Relaxed structures from a DFT study of Mn on Ga's site at the Ga core of the 30° Shockley partial in GaAs (F-43m)

They can include metastable forms and reference structures, such as a clean host or a free molecule. Learned potentials proposed many of the starting structures, and made any amorphous part.

The defect in the dipole's cell (As288Ga287Mn, net moment 4 μB), relaxed in r2SCAN:
576
Lattice="21.4436 -19.6645 0.9696 20.3312 19.6645 -0.8532 0 0 16.0337" pbc="T T T"
As 12.493 9.424 -0.379
Ga 14.826 10.239 -0.257
Ga 28.724 10.221 -0.282
As 17.196 6.136 -0.193
As 24.151 6.12 -0.153
Ga 19.518 6.942 -0.157
Ga 26.457 6.935 -0.202
As 19.491 9.395 -0.169
As 26.427 9.386 -0.207
Ga 21.808 10.207 -0.159
As 14.851 12.71 -0.239
Ga 24.217 3.668 -0.1
As 21.81 12.662 -0.122
Ga 17.193 13.496 -0.14
Ga 24.119 13.478 -0.148
As 24.143 15.932 -0.071
Ga 15.215 0.416 0.049
As 17.285 15.949 -0.024
Ga 19.607 16.783 -0.007
As 12.97 -0.455 0.14
Ga 26.857 -2.858 0.226
Ga 12.988 -2.917 0.288
As 31.656 -3.568 0.36
Ga 10.731 -6.307 0.474
Ga 31.63 -6.049 0.47
As 10.759 -3.897 0.479
As 8.394 -7.009 0.599
Ga 6.105 -2.9 0.724
Ga 34.019 -2.786 0.847
As 6.144 -0.425 0.862
Ga 3.907 0.445 0.972
As 41.236 -0.419 1.11
Ga 38.948 0.421 1.177
As 4.223 2.888 1.208
As 34.175 -0.35 1.304
Ga 6.584 3.691 1.267
As 6.639 6.149 1.366
Ga 34.488 3.76 1.535
Ga 8.983 6.937 1.55
As 34.526 6.199 1.553
Ga 11.33 10.265 1.603
As 11.428 2.813 1.679
As 32.191 3 1.689
As 13.688 6.138 1.71
Ga 29.907 6.996 1.682
As 29.891 9.435 1.701
As 9.586 -0.621 1.766
Ga 13.743 3.681 1.79
As 27.621 6.133 1.794
Ga 16.015 6.956 1.791
As 15.998 9.416 1.764
As 22.964 9.388 1.841
Ga 18.328 10.216 1.83
Ga 25.273 10.2 1.806
As 25.267 12.652 1.837
As 18.432 2.857 1.903
As 25.38 2.854 1.909
Ga 20.745 3.671 1.915
Ga 27.677 3.677 1.854
As 20.681 6.123 1.856
Ga 22.993 6.935 1.851
As 18.343 12.672 1.868
Ga 20.664 13.488 1.892
As 23.216 -0.42 2.043
As 30.047 -0.403 1.954
Ga 25.517 0.402 2.005
As 20.724 15.943 1.988
Ga 23.037 16.776 1.966
As 16.276 -0.415 2.11
Ga 11.768 0.399 2.074
Ga 18.575 0.409 2.064
As 18.738 -16.781 2.226
Ga 21.049 -15.953 2.186
As 21.04 -3.685 2.186
Ga 16.407 -2.868 2.214
Ga 23.353 -2.871 2.185
As 21.11 -13.499 2.258
Ga 16.5 -12.667 2.324
Ga 23.43 -12.681 2.263
As 16.503 -10.218 2.342
As 23.452 -10.225 2.288
Ga 18.811 -9.404 2.294
Ga 25.777 -9.41 2.327
As 18.788 -6.952 2.274
As 25.769 -6.954 2.297
Ga 21.1 -6.138 2.254
As 14.115 -3.705 2.307
As 28.057 -3.675 2.269
Ga 30.383 -2.817 2.294
Ga 14.155 -6.159 2.355
Ga 28.096 -6.13 2.363
Ga 9.56 -3.01 2.411
Ga 32.175 0.658 2.387
As 30.451 -10.251 2.473
Ga 11.876 -9.443 2.475
As 11.862 -7 2.5
As 32.794 -6.923 2.515
Ga 7.237 -6.202 2.619
Ga 35.136 -6.138 2.736
As 7.255 -3.757 2.673
Ga 7.497 0.416 2.749
As 35.197 -3.681 2.841
Ga 37.555 -2.883 2.945
As 2.84 -0.423 2.982
Ga 0.557 0.423 3.047
As 37.796 -0.43 3.16
Ga 35.513 0.37 3.271
As 7.797 2.83 3.26
As 35.62 2.859 3.483
Ga 10.171 3.591 3.605
As 10.164 6.076 3.587
Ga 33.377 6.991 3.577
As 12.494 9.411 3.635
Ga 31.081 3.847 3.702
As 31.049 6.261 3.69
Ga 12.493 6.937 3.69
Ga 28.737 10.222 3.726
As 14.926 2.857 3.838
As 28.839 2.86 3.845
As 17.189 6.128 3.811
Ga 26.465 6.946 3.803
As 19.491 9.394 3.836
As 26.433 9.398 3.8
Ga 14.827 10.224 3.76
Ga 21.809 10.209 3.848
As 14.848 12.686 3.784
As 21.916 2.853 3.929
Ga 17.252 3.674 3.885
Ga 24.218 3.67 3.907
As 24.159 6.124 3.853
Ga 19.512 6.939 3.851
As 21.821 12.666 3.883
Ga 17.181 13.49 3.875
Ga 24.134 13.486 3.859
As 24.189 15.946 3.936
Ga 22.06 0.403 4.037
Ga 28.913 0.379 3.98
As 17.237 15.945 3.981
Ga 19.566 16.776 4.001
As 19.765 -0.417 4.059
As 26.627 -0.422 4.052
Ga 15.056 0.412 4.083
As 22.188 -16.78 4.184
Ga 17.581 -15.961 4.248
Ga 24.516 -15.95 4.19
As 17.574 -3.69 4.215
As 24.53 -3.691 4.21
Ga 19.874 -2.869 4.179
Ga 26.85 -2.867 4.239
As 12.733 -0.435 4.197
As 17.641 -13.503 4.31
As 24.586 -13.495 4.271
Ga 19.951 -12.682 4.271
Ga 26.918 -12.681 4.33
As 19.965 -10.226 4.295
As 26.952 -10.22 4.345
Ga 22.282 -9.41 4.288
As 15.327 -6.965 4.344
As 22.265 -6.955 4.267
Ga 17.629 -6.142 4.28
Ga 24.586 -6.144 4.286
Ga 12.941 -2.884 4.3
As 13.049 -10.24 4.448
Ga 15.349 -9.413 4.358
As 29.299 -6.929 4.395
As 31.659 -3.58 4.383
Ga 29.286 -9.402 4.45
Ga 10.673 -6.144 4.492
Ga 31.631 -6.063 4.484
As 10.639 -3.664 4.503
As 8.386 -6.994 4.609
Ga 6.176 -2.902 4.727
As 6.42 -0.437 4.821
Ga 34.037 -2.842 4.853
Ga 4.094 0.418 4.944
Ga 32.254 0.648 4.872
As 41.157 -0.424 5.137
Ga 38.869 0.414 5.218
As 4.251 2.874 5.207
As 34.377 -0.433 5.296
Ga 6.598 3.679 5.261
As 6.647 6.14 5.363
Ga 34.509 3.748 5.506
As 34.535 6.189 5.559
Ga 8.987 6.933 5.552
Ga 11.328 10.258 5.612
As 11.385 2.787 5.71
As 32.226 2.973 5.65
As 13.677 6.115 5.725
Ga 29.903 7.001 5.721
As 29.89 9.438 5.722
Ga 13.722 3.652 5.809
Ga 27.669 3.68 5.831
As 27.616 6.136 5.803
Ga 16.011 6.933 5.8
As 16.001 9.389 5.77
As 22.961 9.386 5.849
Ga 18.327 10.206 5.837
Ga 25.27 10.196 5.816
As 18.436 2.859 5.909
As 25.373 2.854 5.917
Ga 20.748 3.671 5.922
As 20.681 6.123 5.863
Ga 22.993 6.933 5.856
As 25.26 12.645 5.852
As 18.348 12.662 5.87
Ga 20.667 13.485 5.894
As 30.238 -0.353 5.951
Ga 18.592 0.409 6.035
Ga 25.483 0.401 6.044
As 20.722 15.942 5.979
Ga 23.037 16.781 5.956
As 16.301 -0.42 6.056
As 23.191 -0.423 6.069
As 18.717 -16.788 6.237
Ga 21.032 -15.956 6.198
As 21.032 -3.688 6.197
Ga 16.409 -2.873 6.208
Ga 23.342 -2.874 6.191
As 21.102 -13.501 6.268
Ga 16.503 -12.669 6.33
Ga 23.421 -12.676 6.273
As 23.449 -10.221 6.296
Ga 18.81 -9.406 6.305
Ga 25.776 -9.406 6.338
As 18.784 -6.954 6.288
As 25.773 -6.948 6.306
Ga 14.161 -6.163 6.35
Ga 21.096 -6.14 6.265
As 14.118 -3.71 6.286
As 28.071 -3.659 6.275
Ga 30.4 -2.787 6.307
Ga 11.625 0.386 6.271
As 16.503 -10.22 6.355
As 11.865 -7.006 6.443
Ga 28.102 -6.12 6.372
As 30.45 -10.257 6.48
Ga 11.876 -9.448 6.452
As 32.788 -6.932 6.529
Ga 7.23 -6.215 6.638
Ga 9.526 -3.009 6.628
As 7.23 -3.775 6.72
Ga 35.131 -6.152 6.757
As 35.172 -3.696 6.876
As 2.872 -0.417 6.92
Ga 7.353 0.436 6.95
Ga 37.523 -2.885 6.967
Ga 0.581 0.419 7.002
As 37.707 -0.426 7.215
As 9.518 -0.615 7.257
As 7.759 2.855 7.288
Ga 35.41 0.429 7.363
As 35.597 2.889 7.502
Ga 10.148 3.606 7.628
As 10.154 6.084 7.599
Ga 33.373 6.983 7.584
As 12.493 9.407 7.643
Ga 31.084 3.719 7.69
As 31.07 6.173 7.689
Ga 12.488 6.936 7.699
Ga 28.723 10.22 7.737
As 14.947 2.855 7.846
As 28.81 2.881 7.843
As 17.195 6.135 7.825
Ga 26.456 6.934 7.814
As 19.49 9.395 7.847
As 26.426 9.386 7.81
Ga 14.834 10.201 7.763
As 14.868 12.652 7.776
Ga 29.003 0.438 7.923
As 21.91 2.85 7.94
Ga 17.26 3.684 7.892
Ga 24.216 3.668 7.916
As 24.15 6.121 7.863
Ga 19.516 6.942 7.86
Ga 21.807 10.206 7.857
As 21.809 12.661 7.893
Ga 17.192 13.483 7.876
Ga 24.118 13.477 7.868
As 24.142 15.931 7.945
As 26.699 -0.411 8.029
As 17.255 15.937 7.976
Ga 19.584 16.774 8.003
As 19.72 -0.416 8.076
Ga 15.214 0.416 8.066
Ga 22.022 0.398 8.055
As 22.192 -16.786 8.183
Ga 24.521 -15.956 8.187
As 17.558 -3.687 8.226
As 24.523 -3.688 8.21
Ga 19.862 -2.868 8.189
Ga 26.838 -2.861 8.23
As 12.969 -0.456 8.158
Ga 17.575 -15.967 8.264
As 17.637 -13.508 8.321
As 24.586 -13.501 8.27
Ga 19.947 -12.686 8.282
Ga 26.92 -12.695 8.331
As 19.966 -10.23 8.304
Ga 22.281 -9.412 8.298
As 22.265 -6.957 8.274
Ga 17.617 -6.141 8.29
Ga 24.585 -6.142 8.292
Ga 12.988 -2.917 8.306
As 26.949 -10.232 8.352
Ga 15.336 -9.416 8.367
As 15.311 -6.963 8.356
As 29.29 -6.938 8.404
As 31.63 -3.588 8.403
As 13.029 -10.229 8.457
Ga 29.281 -9.41 8.457
Ga 10.731 -6.307 8.492
Ga 31.62 -6.069 8.496
As 10.759 -3.897 8.497
As 8.394 -7.01 8.617
Ga 6.104 -2.901 8.74
Ga 33.998 -2.846 8.896
As 6.143 -0.426 8.879
Ga 3.905 0.443 8.988
As 41.221 -0.426 9.127
Ga 38.926 0.4 9.196
As 4.221 2.885 9.225
As 34.179 -0.402 9.332
Ga 6.582 3.689 9.284
As 6.636 6.145 9.383
Ga 34.486 3.722 9.547
As 34.527 6.171 9.57
Ga 8.981 6.932 9.567
Ga 11.326 10.259 9.619
As 11.428 2.812 9.697
As 32.187 2.969 9.705
As 13.689 6.135 9.73
Ga 29.909 6.988 9.698
As 29.892 9.429 9.718
As 9.585 -0.621 9.783
Ga 13.743 3.679 9.809
As 27.62 6.133 9.81
Ga 16.018 6.948 9.814
As 16.002 9.404 9.79
Ga 18.328 10.214 9.849
Ga 25.272 10.2 9.823
As 18.431 2.858 9.921
As 25.379 2.853 9.924
Ga 20.744 3.671 9.932
Ga 27.675 3.677 9.868
As 20.679 6.123 9.873
Ga 22.992 6.935 9.868
As 22.962 9.388 9.858
As 18.343 12.67 9.887
As 25.265 12.652 9.854
Ga 20.663 13.486 9.909
As 30.045 -0.416 9.98
Ga 25.514 0.399 10.019
As 20.717 15.942 9.996
Ga 23.031 16.775 9.978
As 16.276 -0.415 10.127
As 23.214 -0.422 10.058
Ga 11.767 0.398 10.091
Ga 18.574 0.409 10.081
As 18.725 -16.799 10.243
Ga 21.037 -15.963 10.203
As 21.037 -3.688 10.202
Ga 16.408 -2.868 10.232
Ga 23.348 -2.873 10.199
As 21.103 -13.508 10.275
Ga 16.495 -12.678 10.34
Ga 23.423 -12.688 10.28
As 23.444 -10.232 10.305
Ga 18.808 -9.41 10.311
Ga 25.768 -9.418 10.343
As 18.785 -6.957 10.291
As 25.756 -6.963 10.313
Ga 21.097 -6.141 10.27
As 14.116 -3.705 10.325
As 28.008 -3.687 10.27
Ga 30.318 -2.846 10.316
As 16.5 -10.227 10.359
Ga 14.155 -6.16 10.372
Ga 28.079 -6.14 10.377
Ga 9.559 -3.01 10.427
Ga 32.187 0.625 10.42
As 30.447 -10.258 10.49
Ga 11.876 -9.445 10.491
As 11.862 -7.002 10.517
As 32.793 -6.934 10.533
Ga 7.236 -6.202 10.636
Ga 35.15 -6.17 10.724
As 7.254 -3.757 10.69
Ga 7.497 0.416 10.765
As 35.179 -3.742 10.878
Ga 37.525 -2.923 10.961
As 2.837 -0.424 10.997
Ga 0.551 0.419 11.06
As 37.791 -0.463 11.188
Ga 35.503 0.312 11.317
As 7.798 2.831 11.276
As 35.609 2.823 11.509
Ga 10.171 3.592 11.622
As 10.165 6.077 11.604
Ga 33.378 6.982 11.588
Ga 31.082 3.831 11.716
As 31.052 6.249 11.705
Ga 12.493 6.94 11.707
As 12.495 9.415 11.652
Ga 28.737 10.221 11.74
As 17.19 6.128 11.836
Ga 26.464 6.946 11.819
As 26.432 9.397 11.817
Ga 14.828 10.227 11.782
As 14.851 12.69 11.798
As 14.926 2.857 11.857
As 21.916 2.852 11.946
As 28.834 2.86 11.861
Ga 17.253 3.674 11.906
Ga 24.218 3.669 11.923
As 24.159 6.123 11.87
Ga 19.513 6.939 11.87
As 19.492 9.394 11.856
Ga 21.809 10.21 11.866
As 21.82 12.667 11.901
Ga 17.184 13.491 11.895
Ga 24.133 13.487 11.876
As 24.186 15.946 11.95
Ga 28.902 0.38 11.992
As 17.246 15.946 11.999
Ga 19.571 16.774 12.014
As 19.764 -0.418 12.076
As 26.618 -0.426 12.067
Ga 15.056 0.412 12.101
Ga 22.059 0.401 12.054
As 22.186 -16.784 12.198
Ga 24.513 -15.953 12.205
As 17.575 -3.692 12.233
As 24.519 -3.695 12.228
Ga 19.876 -2.87 12.198
As 12.732 -0.435 12.214
Ga 17.57 -15.979 12.266
As 17.634 -13.516 12.327
As 24.583 -13.498 12.287
Ga 19.945 -12.691 12.288
Ga 26.915 -12.685 12.346
As 19.961 -10.232 12.312
Ga 22.278 -9.414 12.306
As 22.26 -6.96 12.284
Ga 17.629 -6.144 12.297
Ga 24.58 -6.148 12.304
As 31.61 -3.57 12.33
Ga 12.941 -2.884 12.317
Ga 26.837 -2.871 12.256
As 26.946 -10.225 12.362
Ga 15.348 -9.416 12.374
As 15.326 -6.967 12.36
As 29.285 -6.938 12.406
As 13.049 -10.246 12.462
Ga 29.279 -9.407 12.465
Ga 10.672 -6.144 12.508
Ga 31.604 -6.041 12.476
As 10.638 -3.663 12.52
As 8.385 -6.995 12.624
Ga 6.173 -2.901 12.742
As 6.42 -0.437 12.837
Mn 33.989 -2.834 12.88
Ga 32.252 0.639 12.922
Ga 4.094 0.419 12.959
As 41.161 -0.426 13.156
Ga 38.874 0.411 13.234
As 4.252 2.876 13.223
Ga 6.6 3.682 13.278
As 34.368 -0.435 13.402
As 6.65 6.144 13.379
Ga 34.504 3.748 13.521
As 34.534 6.19 13.574
Ga 8.991 6.942 13.568
Ga 11.332 10.285 13.622
As 11.386 2.789 13.728
As 32.221 2.973 13.679
As 13.677 6.119 13.742
Ga 29.903 7 13.733
As 29.89 9.438 13.736
Ga 13.723 3.655 13.826
Ga 27.668 3.681 13.849
As 27.616 6.137 13.819
Ga 16.009 6.941 13.822
As 15.999 9.401 13.795
Ga 25.271 10.196 13.832
As 18.438 2.858 13.927
As 25.373 2.853 13.935
Ga 20.749 3.67 13.939
As 20.682 6.123 13.88
Ga 22.995 6.934 13.873
As 22.962 9.386 13.866
Ga 18.328 10.21 13.857
As 25.259 12.646 13.868
As 18.349 12.666 13.892
Ga 20.668 13.488 13.914
As 30.22 -0.355 13.96
As 20.726 15.944 13.995
Ga 23.04 16.782 13.972
As 16.301 -0.421 14.074
As 23.189 -0.424 14.087
Ga 18.593 0.408 14.053
Ga 25.48 0.399 14.06
Ga 21.035 -15.955 14.213
As 21.035 -3.688 14.218
Ga 16.41 -2.873 14.225
Ga 23.346 -2.874 14.214
As 18.72 -16.788 14.253
As 21.102 -13.5 14.284
Ga 16.503 -12.67 14.345
Ga 23.422 -12.676 14.29
As 23.449 -10.221 14.313
Ga 18.811 -9.406 14.322
As 18.785 -6.954 14.305
As 25.772 -6.948 14.323
Ga 21.096 -6.141 14.283
As 14.118 -3.71 14.302
As 28.063 -3.66 14.292
Ga 30.395 -2.796 14.28
Ga 11.626 0.387 14.288
As 16.503 -10.22 14.371
Ga 25.776 -9.406 14.354
Ga 14.161 -6.163 14.365
Ga 28.102 -6.12 14.386
As 30.456 -10.245 14.495
Ga 11.876 -9.448 14.465
As 11.865 -7.006 14.457
As 32.79 -6.897 14.526
Ga 9.525 -3.008 14.644
Ga 7.23 -6.214 14.654
Ga 35.13 -6.09 14.744
As 7.228 -3.774 14.735
As 35.244 -3.605 14.89
As 2.878 -0.415 14.936
Ga 37.581 -2.859 15.004
Ga 0.589 0.424 15.017
Ga 7.354 0.438 14.966
As 37.717 -0.398 15.242
As 9.518 -0.614 15.273
As 7.76 2.858 15.305
Ga 35.427 0.498 15.387
As 35.609 2.94 15.528
Ga 10.15 3.611 15.644
As 10.157 6.091 15.615
Ga 33.371 6.993 15.596
Ga 31.08 3.733 15.709
As 31.068 6.184 15.706
Ga 12.489 6.947 15.713
Ga 28.997 0.439 15.932
As 14.948 2.855 15.863
As 28.81 2.884 15.861
Ga 17.261 3.684 15.909
As 26.696 -0.41 16.047
As 21.912 2.85 15.957
As 19.722 -0.416 16.094
Ga 22.024 0.398 16.074
As 22.197 -16.781 16.197
Ga 24.525 -15.952 16.203
As 17.558 -3.686 16.243
As 24.537 -3.684 16.235
Ga 19.863 -2.868 16.207
Ga 17.593 -15.948 16.28
As 17.644 -13.493 16.338
As 24.59 -13.497 16.286
Ga 19.954 -12.677 16.299
Ga 26.925 -12.69 16.348
As 19.97 -10.223 16.321
Ga 22.286 -9.407 16.316
As 22.271 -6.952 16.293
Ga 17.618 -6.14 16.307
Ga 24.591 -6.138 16.311
As 26.954 -10.225 16.368
Ga 15.337 -9.413 16.383
As 15.311 -6.96 16.372
As 29.3 -6.927 16.419
As 13.028 -10.222 16.471
Ga 29.287 -9.401 16.472
